Relaxed surfaces of Zr2ZnGa5 (I4/mmm)

Miller indices refer to the conventional cell with roughly a = 4.0 Å, c = 33.2 Å. A slab's termination, or an adsorbate's site, needn't be the most stable one. Unless it was free, the lattice is the bulk crystal's, which may come from another functional.

A (001) slab (10 Ga, 2 Zn and 4 Zr atoms), relaxed in r2SCAN with the first 8 atoms held:
16
Lattice="4.0158 0 0 0 4.0158 0 0 0 29.5039" pbc="T T F"
Zn 0 0 11.643
Zr 2.008 2.008 11.661
Ga 2.008 0 13.671
Ga 0 2.008 13.671
Zn 0 0 15.7
Zr 2.008 2.008 15.682
Ga 2.008 0 17.685
Ga 0 2.008 17.685
Ga 0 0 7.353
Zr 2.008 2.008 7.712
Ga 2.008 0 9.64
Ga 0 2.008 9.64
Zr 2.008 2.008 19.681
Ga 0 0 19.921
Ga 2.008 0 22.008
Ga 0 2.008 22.008

A (118) slab (50 Ga, 10 Zn and 20 Zr atoms), relaxed in r2SCAN:
80
Lattice="5.6792 0 0 2.8396 20.1681 0 0 0 24.6138" pbc="T T F"
Ga 1.382 2.566 7.198
Ga 4.295 2.566 7.196
Zn 5.679 0.165 7.251
Ga 4.284 17.773 7.297
Ga 7.074 17.773 7.298
Ga 2.839 5.187 7.413
Zn 5.679 15.387 7.391
Ga 2.839 10.32 7.458
Ga 4.257 12.827 7.468
Ga 7.102 12.827 7.469
Zr 2.839 0.133 7.567
Zr 5.678 5.05 7.663
Zr 2.839 15.303 7.731
Ga 1.402 7.631 7.895
Ga 4.276 7.632 7.896
Zr 5.679 10.291 7.906
Ga 1.405 0.947 9.732
Ga 4.273 0.947 9.733
Ga 5.679 3.375 9.78
Zn 5.679 18.605 9.783
Zr 2.839 3.421 9.857
Ga 4.282 16.209 9.881
Ga 7.077 16.209 9.881
Zr 2.839 18.663 9.861
Ga 4.234 11.287 10.034
Ga 7.124 11.287 10.034
Zn 2.84 13.666 9.963
Zr 5.68 13.743 9.994
Ga 1.414 6.018 10.063
Ga 4.264 6.018 10.065
Ga 5.679 8.662 10.156
Zr 2.839 8.769 10.197
Zr 5.679 1.794 12.076
Ga 4.266 19.483 12.124
Ga 7.092 19.483 12.123
Ga 2.84 1.903 12.187
Zn 2.839 17.039 12.243
Zr 5.679 17.039 12.231
Ga 1.393 4.487 12.307
Ga 4.286 4.486 12.307
Ga 4.259 14.571 12.307
Ga 7.099 14.571 12.307
Ga 2.84 7.07 12.427
Zr 2.84 12.102 12.383
Zn 5.68 12.102 12.371
Zr 5.679 7.179 12.538
Ga 1.427 9.658 12.49
Ga 4.253 9.658 12.49
Zr 2.84 0.204 14.417
Ga 5.679 0.311 14.458
Ga 1.415 2.955 14.548
Ga 4.265 2.956 14.55
Zr 2.839 15.399 14.62
Ga 4.285 17.855 14.58
Ga 7.074 17.855 14.58
Ga 4.237 12.933 14.733
Ga 7.121 12.933 14.733
Zn 5.679 15.476 14.651
Zr 2.84 5.553 14.756
Ga 5.68 5.599 14.834
Zn 2.84 10.536 14.831
Zr 5.68 10.479 14.753
Ga 1.406 8.027 14.881
Ga 4.274 8.027 14.881
Ga 1.404 1.341 16.718
Ga 4.277 1.342 16.719
Zr 2.84 18.851 16.708
Zr 5.68 13.838 16.883
Zr 5.68 3.923 16.951
Zr 2.84 8.84 17.046
Ga 4.262 16.314 17.146
Ga 7.097 16.314 17.145
Ga 2.841 3.787 17.201
Zn 2.84 13.755 17.223
Ga 5.679 18.821 17.156
Ga 4.235 11.368 17.317
Ga 7.125 11.368 17.316
Ga 1.384 6.407 17.418
Ga 4.297 6.408 17.416
Zn 5.68 8.808 17.363

A (116) slab (50 Ga, 10 Zn and 20 Zr atoms), relaxed in r2SCAN with the first 30 atoms held:
80
Lattice="5.6792 0 0 0 18.7166 0 0 0 27.4182" pbc="T T F"
Zr 0 9.172 11.642
Zn 2.84 9.156 11.634
Ga 1.42 6.742 11.994
Ga 4.259 6.742 11.994
Ga 0 4.174 12.276
Zr 2.84 4.285 12.333
Ga 1.42 1.604 12.557
Ga 4.259 1.604 12.557
Zr 2.84 17.639 12.781
Ga 0 17.749 12.837
Ga 1.42 15.182 13.119
Ga 4.259 15.182 13.119
Zr 0 12.752 13.472
Zn 2.84 12.768 13.48
Ga 1.42 10.316 13.821
Ga 4.259 10.316 13.821
Zn 0 7.863 14.162
Zr 2.84 7.879 14.17
Ga 1.42 5.449 14.523
Ga 4.259 5.449 14.523
Ga 2.84 2.882 14.805
Zr 0 2.992 14.861
Ga 1.42 0.311 15.085
Ga 4.259 0.311 15.085
Zr 0 16.346 15.309
Ga 2.84 16.457 15.366
Ga 1.42 13.889 15.648
Ga 4.259 13.889 15.648
Zn 0 11.475 16.009
Zr 2.84 11.46 16
Ga 0 1.391 7.554
Ga 1.453 17.699 7.761
Ga 4.226 17.699 7.761
Zr 2.84 1.477 7.908
Ga 1.383 3.909 7.903
Ga 4.296 3.909 7.903
Zn 2.84 15.359 8.129
Ga 1.398 12.889 8.489
Ga 4.281 12.889 8.489
Zr 0 15.394 8.491
Zn 0 10.544 8.837
Ga 1.417 8.087 9.247
Ga 4.262 8.087 9.247
Zr 2.84 10.528 9.211
Ga 2.84 5.732 9.415
Zr 0 5.575 9.847
Ga 2.84 0.112 10.241
Ga 1.439 2.74 10.203
Ga 4.24 2.74 10.203
Zr 0 0.161 10.32
Ga 1.438 16.466 10.549
Ga 4.241 16.466 10.549
Zn 0 14.001 10.886
Zr 2.84 14.079 10.944
Ga 1.388 11.642 11.241
Ga 4.291 11.642 11.241
Ga 1.45 8.996 16.408
Ga 4.23 8.996 16.408
Zr 0 6.559 16.696
Zn 2.84 6.615 16.739
Ga 1.392 4.148 17.096
Ga 4.287 4.148 17.096
Ga 0 1.677 17.309
Zr 2.84 1.739 17.268
Zr 2.84 15.06 17.716
Ga 1.41 17.702 17.7
Ga 4.269 17.702 17.7
Ga 0 15.051 18.07
Zr 0 10.146 18.436
Ga 1.415 12.623 18.426
Ga 4.264 12.623 18.426
Zn 2.84 10.126 18.774
Zr 2.84 5.25 19.138
Ga 1.445 7.768 19.134
Ga 4.235 7.768 19.134
Zn 0 5.282 19.483
Zr 0 0.464 19.706
Ga 1.371 2.937 19.78
Ga 4.308 2.937 19.78
Ga 2.84 0.519 19.937

A (101) slab (30 Ga, 6 Zn and 12 Zr atoms), relaxed in r2SCAN with the first 18 atoms held:
48
Lattice="4.0158 0 0 -2.0079 16.786 0 0 0 26.7029" pbc="T T F"
Ga 0 9.939 11.229
Ga 2.008 12.081 11.487
Zn 0 14.052 11.724
Ga 2.008 16.065 11.967
Zn 2.008 1.293 12.21
Ga 0 3.264 12.447
Ga 2.008 5.406 12.705
Ga 0 7.552 12.964
Zr 2.008 9.822 13.237
Ga 0 11.84 13.48
Zr 2.008 13.829 13.72
Ga 0 15.825 13.961
Zr 0 1.035 14.201
Ga 2.008 3.024 14.441
Zr 0 5.043 14.684
Ga 2.008 7.312 14.957
Ga 0 9.458 15.216
Ga 2.008 11.6 15.474
Ga 2.008 12.427 7.511
Zn 0 14.761 7.719
Ga 2.008 16.54 7.794
Zn 2.008 1.503 8.089
Ga 0 3.764 8.437
Ga 2.008 6.605 8.814
Ga 0 8.161 8.933
Zr 2.008 10.223 9.292
Ga 0 12.267 9.355
Zr 2.008 14.321 9.757
Ga 0 16.311 9.975
Zr 0 1.511 10.223
Ga 2.008 3.535 10.387
Zr 0 5.544 10.689
Ga 2.008 7.821 11.119
Zn 0 13.575 15.747
Ga 2.008 15.575 16.03
Zn 2.008 0.787 16.242
Ga 0 2.75 16.481
Ga 2.008 4.838 16.654
Ga 0 7.038 16.716
Zr 2.008 9.306 17.205
Ga 0 11.349 17.599
Zr 2.008 13.312 17.677
Ga 0 15.321 18.118
Zr 0 0.577 18.185
Zr 0 4.679 18.525
Ga 2.008 2.561 18.577
Ga 2.008 6.638 19.007
Ga 0 8.131 19.012
